Relaxed structures from a DFT study of these cases:
- a parallel bilayer of MoSe2 in AbA BcB stacking; at -4% biaxial strain, sites lettered from the bottom, anions in capitals
- a parallel bilayer of MoSe2 midway between AbA BcB and AbA CaC stacking; at -4% biaxial strain, sites lettered from the bottom, anions in capitals
- a parallel bilayer of MoSe2 in AbA AbA stacking; at -4% biaxial strain, sites lettered from the bottom, anions in capitals
- a parallel bilayer of MoSe2 sliding from AbA BcB to AbA CaC stacking; at -4% biaxial strain, sites lettered from the bottom, anions in capitals
- a parallel bilayer of MoSe2 with its upper layer shifted 1/6 of the cell's long diagonal from AbA AbA stacking; at -4% biaxial strain, sites lettered from the bottom, anions in capitals
- a parallel bilayer of MoSe2 with its upper layer shifted 5/12 of the cell's long diagonal from AbA AbA stacking; at -4% biaxial strain, sites lettered from the bottom, anions in capitals

They can include metastable forms, forms that only their symmetry keeps from distorting, and reference structures, such as a clean host or a free molecule. Many lattices were held, and may come from another functional.

A free-standing sheet (2 Mo and 4 Se atoms), relaxed in r2SCAN+rVV10:
6
Lattice="2.7454 -1.5851 0 2.7454 1.5851 0 0 0 25" pbc="T T F"
Se 0 0 7.143
Mo 1.83 0 8.852
Se 0 0 10.562
Se 0 0 14.438
Mo 1.83 0 16.148
Se 0 0 17.857

A free-standing sheet (2 Mo and 4 Se atoms), relaxed in r2SCAN+rVV10 with the layers' lateral shift held:
6
Lattice="2.7454 -1.5851 0 2.7454 1.5851 0 0 0 25" pbc="T T F"
Se 0.002 0 7.264
Mo 1.831 0 8.973
Se 5.488 0 10.683
Se 0.918 0 14.317
Mo 2.745 0 16.027
Se 0.913 0 17.736

A free-standing sheet (2 Mo and 4 Se atoms), relaxed in r2SCAN+rVV10:
6
Lattice="2.7454 -1.5851 0 2.7454 1.5851 0 0 0 25" pbc="T T F"
Se 0 0 7.417
Mo 1.83 0 9.125
Se 0 0 10.836
Se 1.83 0 14.165
Mo 3.661 0 15.874
Se 1.83 0 17.583

A free-standing sheet (2 Mo and 4 Se atoms), relaxed in r2SCAN+rVV10 with the layers' lateral shift held:
6
Lattice="2.7454 -1.5851 0 2.7454 1.5851 0 0 0 25" pbc="T T F"
Se 5.49 0 7.39
Mo 1.83 0 9.099
Se 0.001 0 10.809
Se 2.287 0 14.191
Mo 4.118 0 15.901
Se 2.289 0 17.61

A free-standing sheet (2 Mo and 4 Se atoms), relaxed in r2SCAN+rVV10 with the layers' lateral shift held:
6
Lattice="2.7454 -1.5851 0 2.7454 1.5851 0 0 0 25" pbc="T T F"
Se 0 0 7.366
Mo 1.83 0 9.075
Se 0 0 10.785
Se 2.746 0 14.215
Mo 4.576 0 15.925
Se 2.745 0 17.634

A free-standing sheet (1 Mo and 2 Se atoms), relaxed in r2SCAN+rVV10:
3
Lattice="2.7454 -1.5851 0 2.7454 1.5851 0 0 0 25" pbc="T T F"
Se 0 0 10.791
Mo 1.83 0 12.5
Se 0 0 14.209

A free-standing sheet (1 Mo and 2 Se atoms), relaxed in r2SCAN+rVV10:
3
Lattice="2.7262 -1.5851 0 2.7262 1.5851 0 0 0 18" pbc="T T F"
Se 5.452 0 7.287
Mo 1.819 0 9
Se 5.452 0 10.713

A free-standing sheet (1 Mo and 2 Se atoms), relaxed in r2SCAN+rVV10:
3
Lattice="2.7646 -1.5851 0 2.7646 1.5851 0 0 0 18" pbc="T T F"
Se 0.001 0 7.295
Mo 1.841 0 9
Se 0.001 0 10.705

A free-standing sheet (2 Mo and 4 Se atoms), relaxed in rev-vdW-DF2:
6
Lattice="2.7384 -1.581 0 2.7384 1.581 0 0 0 25" pbc="T T F"
Se 0 0 7.148
Mo 1.826 0 8.876
Se 0 0 10.606
Se 0 0 14.394
Mo 1.826 0 16.124
Se 0 0 17.852

A free-standing sheet (2 Mo and 4 Se atoms), relaxed in rev-vdW-DF2 with the layers' lateral shift held:
6
Lattice="2.7384 -1.581 0 2.7384 1.581 0 0 0 25" pbc="T T F"
Se 0.003 0 7.259
Mo 1.826 0 8.987
Se 5.474 0 10.717
Se 0.916 0 14.283
Mo 2.738 0 16.013
Se 0.91 0 17.741

A free-standing sheet (2 Mo and 4 Se atoms), relaxed in rev-vdW-DF2:
6
Lattice="2.7384 -1.581 0 2.7384 1.581 0 0 0 25" pbc="T T F"
Se 0 0 7.426
Mo 1.826 0 9.153
Se 0 0 10.884
Se 1.826 0 14.117
Mo 3.651 0 15.847
Se 1.826 0 17.575

A free-standing sheet (2 Mo and 4 Se atoms), relaxed in rev-vdW-DF2 with the layers' lateral shift held:
6
Lattice="2.7384 -1.581 0 2.7384 1.581 0 0 0 25" pbc="T T F"
Se 5.475 0 7.395
Mo 1.826 0 9.123
Se 0.002 0 10.853
Se 2.281 0 14.147
Mo 4.108 0 15.877
Se 2.283 0 17.605

A free-standing sheet (2 Mo and 4 Se atoms), relaxed in rev-vdW-DF2 with the layers' lateral shift held:
6
Lattice="2.7384 -1.581 0 2.7384 1.581 0 0 0 25" pbc="T T F"
Se 0 0 7.371
Mo 1.826 0 9.099
Se 0 0 10.829
Se 2.739 0 14.171
Mo 4.564 0 15.901
Se 2.738 0 17.629

A free-standing sheet (1 Mo and 2 Se atoms), relaxed in rev-vdW-DF2:
3
Lattice="2.7384 -1.581 0 2.7384 1.581 0 0 0 25" pbc="T T F"
Se 0 0 10.772
Mo 1.826 0 12.5
Se 0 0 14.228

A free-standing sheet (1 Mo and 2 Se atoms), relaxed in rev-vdW-DF2:
3
Lattice="2.7193 -1.581 0 2.7193 1.581 0 0 0 18" pbc="T T F"
Se 5.438 0 7.268
Mo 1.815 0 9
Se 5.438 0 10.732

A free-standing sheet (1 Mo and 2 Se atoms), relaxed in rev-vdW-DF2:
3
Lattice="2.7576 -1.581 0 2.7576 1.581 0 0 0 18" pbc="T T F"
Se 0.001 0 7.277
Mo 1.837 0 9
Se 0.001 0 10.723

A free-standing sheet (2 Mo and 4 Se atoms), relaxed in optB86b-vdW:
6
Lattice="2.7362 -1.5797 0 2.7362 1.5797 0 0 0 25" pbc="T T F"
Se 0 0 7.144
Mo 1.824 0 8.872
Se 0 0 10.603
Se 0 0 14.397
Mo 1.824 0 16.128
Se 0 0 17.856

A free-standing sheet (2 Mo and 4 Se atoms), relaxed in optB86b-vdW with the layers' lateral shift held:
6
Lattice="2.7362 -1.5797 0 2.7362 1.5797 0 0 0 25" pbc="T T F"
Se 0.003 0 7.252
Mo 1.824 0 8.981
Se 5.469 0 10.712
Se 0.915 0 14.288
Mo 2.736 0 16.019
Se 0.91 0 17.748

A free-standing sheet (2 Mo and 4 Se atoms), relaxed in optB86b-vdW:
6
Lattice="2.7362 -1.5797 0 2.7362 1.5797 0 0 0 25" pbc="T T F"
Se 0 0 7.417
Mo 1.824 0 9.145
Se 0 0 10.877
Se 1.824 0 14.124
Mo 3.648 0 15.854
Se 1.824 0 17.583

A free-standing sheet (2 Mo and 4 Se atoms), relaxed in optB86b-vdW with the layers' lateral shift held:
6
Lattice="2.7362 -1.5797 0 2.7362 1.5797 0 0 0 25" pbc="T T F"
Se 5.471 0 7.388
Mo 1.824 0 9.116
Se 0.002 0 10.847
Se 2.279 0 14.153
Mo 4.104 0 15.884
Se 2.281 0 17.612

A free-standing sheet (2 Mo and 4 Se atoms), relaxed in optB86b-vdW with the layers' lateral shift held:
6
Lattice="2.7362 -1.5797 0 2.7362 1.5797 0 0 0 25" pbc="T T F"
Se 0 0 7.363
Mo 1.824 0 9.091
Se 0 0 10.822
Se 2.737 0 14.178
Mo 4.56 0 15.909
Se 2.736 0 17.637

A free-standing sheet (1 Mo and 2 Se atoms), relaxed in optB86b-vdW:
3
Lattice="2.7362 -1.5797 0 2.7362 1.5797 0 0 0 25" pbc="T T F"
Se 0 0 10.772
Mo 1.824 0 12.5
Se 0 0 14.228

A free-standing sheet (1 Mo and 2 Se atoms), relaxed in optB86b-vdW:
3
Lattice="2.717 -1.5797 0 2.717 1.5797 0 0 0 18" pbc="T T F"
Se 5.433 0 7.267
Mo 1.813 0 9
Se 5.433 0 10.733

A free-standing sheet (1 Mo and 2 Se atoms), relaxed in optB86b-vdW:
3
Lattice="2.7553 -1.5797 0 2.7553 1.5797 0 0 0 18" pbc="T T F"
Se 0.001 0 7.276
Mo 1.835 0 9
Se 0.001 0 10.724

A free-standing sheet (2 Mo and 4 Se atoms), relaxed in LDA:
6
Lattice="2.6972 -1.5572 0 2.6972 1.5572 0 0 0 25" pbc="T T F"
Se 0 0 7.161
Mo 1.798 0 8.874
Se 0 0 10.589
Se 0 0 14.411
Mo 1.798 0 16.126
Se 0 0 17.839

A free-standing sheet (2 Mo and 4 Se atoms), relaxed in LDA with the layers' lateral shift held:
6
Lattice="2.6972 -1.5572 0 2.6972 1.5572 0 0 0 25" pbc="T T F"
Se 0.002 0 7.296
Mo 1.798 0 9.009
Se 5.392 0 10.724
Se 0.901 0 14.276
Mo 2.697 0 15.991
Se 0.897 0 17.704

A free-standing sheet (2 Mo and 4 Se atoms), relaxed in LDA:
6
Lattice="2.6972 -1.5572 0 2.6972 1.5572 0 0 0 25" pbc="T T F"
Se 0 0 7.502
Mo 1.798 0 9.214
Se 0 0 10.93
Se 1.798 0 14.07
Mo 3.596 0 15.785
Se 1.798 0 17.498

A free-standing sheet (2 Mo and 4 Se atoms), relaxed in LDA with the layers' lateral shift held:
6
Lattice="2.6972 -1.5572 0 2.6972 1.5572 0 0 0 25" pbc="T T F"
Se 5.393 0 7.464
Mo 1.798 0 9.176
Se 0.002 0 10.892
Se 2.247 0 14.108
Mo 4.046 0 15.823
Se 2.248 0 17.536

A free-standing sheet (2 Mo and 4 Se atoms), relaxed in LDA with the layers' lateral shift held:
6
Lattice="2.6972 -1.5572 0 2.6972 1.5572 0 0 0 25" pbc="T T F"
Se 5.394 0 7.434
Mo 1.798 0 9.146
Se 0.001 0 10.862
Se 2.698 0 14.138
Mo 4.495 0 15.854
Se 2.697 0 17.566

A free-standing sheet (1 Mo and 2 Se atoms), relaxed in LDA:
3
Lattice="2.6972 -1.5572 0 2.6972 1.5572 0 0 0 25" pbc="T T F"
Se 0 0 10.787
Mo 1.798 0 12.5
Se 0 0 14.213

A free-standing sheet (1 Mo and 2 Se atoms), relaxed in LDA:
3
Lattice="2.6783 -1.5572 0 2.6783 1.5572 0 0 0 18" pbc="T T F"
Se 5.356 0 7.282
Mo 1.787 0 9
Se 5.356 0 10.718

A free-standing sheet (1 Mo and 2 Se atoms), relaxed in LDA:
3
Lattice="2.716 -1.5572 0 2.716 1.5572 0 0 0 18" pbc="T T F"
Se 0.001 0 7.291
Mo 1.809 0 9
Se 0.001 0 10.709

A free-standing sheet (2 Mo and 4 Se atoms), relaxed in r2SCAN+rVV10 with the layers' lateral shift held:
6
Lattice="2.7454 -1.5851 0 2.7454 1.5851 0 0 0 25" pbc="T T F"
Se 2.745 1.582 7.329
Mo 1.83 0 9.038
Se 2.746 -1.582 10.748
Se 2.746 0.393 14.252
Mo 4.576 0.397 15.962
Se 2.745 0.399 17.671
